Relaxed surfaces of GaAlO3 (C2/m)

Miller indices refer to the conventional cell with roughly a = 12.0 Å, b = 3.0 Å, c = 5.7 Å, beta = 104.1°. A slab's termination, or an adsorbate's site, needn't be the most stable one. Unless it was free, the lattice is the bulk crystal's, which may come from another functional.

A (001) slab (4 Al, 4 Ga and 12 O atoms), relaxed in r2SCAN:
20
Lattice="2.9543 0 0 1.4772 6.0016 0 0 0 24.3576" pbc="T T F"
O 1.477 4.472 7.126
O 1.477 1.181 7.658
Ga 2.954 0.029 7.995
Al 1.477 2.995 7.99
O 2.954 3.07 8.962
O 1.477 5.676 9.906
Ga 2.954 2.715 10.74
O 1.477 1.689 10.932
Al 2.954 5.861 11.031
O 2.954 4.165 11.851
O 2.954 0.065 12.507
Al 1.477 4.37 13.326
O 1.477 2.541 13.426
Ga 2.954 1.515 13.618
O 2.954 4.555 14.452
O 2.954 1.159 15.395
Al 1.477 1.235 16.368
Ga 2.954 4.201 16.363
O 1.477 3.048 16.7
O 2.954 5.759 17.232

A (001) slab with F added as an adsorbate (8 Al, 1 F, 8 Ga and 24 O atoms, net moment 1 μB), relaxed in r2SCAN with the first 28 atoms held:
41
Lattice="5.9087 0 0 1.4772 6.0016 0 0 0 24.3576" pbc="T T F"
O 1.477 4.472 5.876
O 4.432 4.472 5.876
O 1.477 1.181 6.408
O 4.432 1.181 6.408
Ga 2.954 0.029 6.745
Ga 5.909 0.029 6.745
Al 1.477 2.995 6.74
Al 4.432 2.995 6.74
O 2.954 3.07 7.712
O 5.909 3.07 7.712
O 1.477 5.676 8.656
O 4.432 5.676 8.656
Ga 2.954 2.715 9.49
Ga 5.909 2.715 9.49
O 1.477 1.689 9.682
O 4.432 1.689 9.682
Al 2.954 5.861 9.781
Al 5.909 5.861 9.781
O 2.954 4.165 10.601
O 5.909 4.165 10.601
O 2.954 0.065 11.257
O 5.909 0.065 11.257
Al 1.477 4.37 12.076
Al 4.432 4.37 12.076
O 1.477 2.541 12.176
O 4.432 2.541 12.176
Ga 2.954 1.515 12.368
Ga 5.909 1.515 12.368
O 2.959 4.596 13.154
O 5.905 4.576 13.182
O 5.921 1.033 14.114
O 2.951 1.278 14.216
Ga 2.996 4.192 14.974
Ga 5.882 4.196 15.036
Al 1.406 1.33 15.23
Al 4.519 1.294 15.227
O 4.426 3.11 15.35
O 1.496 3.204 15.374
O 3.275 5.715 15.957
O 5.591 5.719 15.981
F 5.938 1.432 16.457

A (001) slab (8 Al, 8 Ga and 24 O atoms), relaxed in HSE06+D4 with the first 28 atoms held:
40
Lattice="5.9087 0 0 1.4772 6.0016 0 0 0 24.3576" pbc="T T F"
O 1.477 4.472 5.876
O 4.432 4.472 5.876
O 1.477 1.181 6.408
O 4.432 1.181 6.408
Ga 2.954 0.029 6.745
Ga 5.909 0.029 6.745
Al 1.477 2.995 6.74
Al 4.432 2.995 6.74
O 2.954 3.07 7.712
O 5.909 3.07 7.712
O 1.477 5.676 8.656
O 4.432 5.676 8.656
Ga 2.954 2.715 9.49
Ga 5.909 2.715 9.49
O 1.477 1.689 9.682
O 4.432 1.689 9.682
Al 2.954 5.861 9.781
Al 5.909 5.861 9.781
O 2.954 4.165 10.601
O 5.909 4.165 10.601
O 2.954 0.065 11.257
O 5.909 0.065 11.257
Al 1.477 4.37 12.076
Al 4.432 4.37 12.076
O 1.477 2.541 12.176
O 4.432 2.541 12.176
Ga 2.954 1.515 12.368
Ga 5.909 1.515 12.368
O 2.954 4.554 13.192
O 5.909 4.554 13.192
O 2.954 1.154 14.136
O 5.909 1.154 14.136
Al 1.477 1.229 15.101
Al 4.432 1.229 15.101
Ga 2.954 4.191 15.092
Ga 5.909 4.191 15.092
O 1.477 3.043 15.426
O 4.432 3.043 15.426
O 2.954 5.752 15.955
O 5.909 5.752 15.955

A (001) slab with F added as an adsorbate (8 Al, 1 F, 8 Ga and 24 O atoms, net moment 1 μB), relaxed in HSE06+D4 with the first 28 atoms held:
41
Lattice="5.9087 0 0 1.4772 6.0016 0 0 0 24.3576" pbc="T T F"
O 1.477 4.472 5.876
O 4.432 4.472 5.876
O 1.477 1.181 6.408
O 4.432 1.181 6.408
Ga 2.954 0.029 6.745
Ga 5.909 0.029 6.745
Al 1.477 2.995 6.74
Al 4.432 2.995 6.74
O 2.954 3.07 7.712
O 5.909 3.07 7.712
O 1.477 5.676 8.656
O 4.432 5.676 8.656
Ga 2.954 2.715 9.49
Ga 5.909 2.715 9.49
O 1.477 1.689 9.682
O 4.432 1.689 9.682
Al 2.954 5.861 9.781
Al 5.909 5.861 9.781
O 2.954 4.165 10.601
O 5.909 4.165 10.601
O 2.954 0.065 11.257
O 5.909 0.065 11.257
Al 1.477 4.37 12.076
Al 4.432 4.37 12.076
O 1.477 2.541 12.176
O 4.432 2.541 12.176
Ga 2.954 1.515 12.368
Ga 5.909 1.515 12.368
O 2.959 4.59 13.147
O 5.905 4.571 13.172
O 5.918 1.007 14.099
O 2.944 1.27 14.201
Ga 2.996 4.16 14.952
Ga 5.876 4.172 15.012
Al 1.403 1.308 15.207
Al 4.513 1.268 15.202
O 4.428 3.082 15.319
O 1.49 3.185 15.346
O 3.291 5.691 15.922
O 5.557 5.699 15.94
F 5.937 1.399 16.432
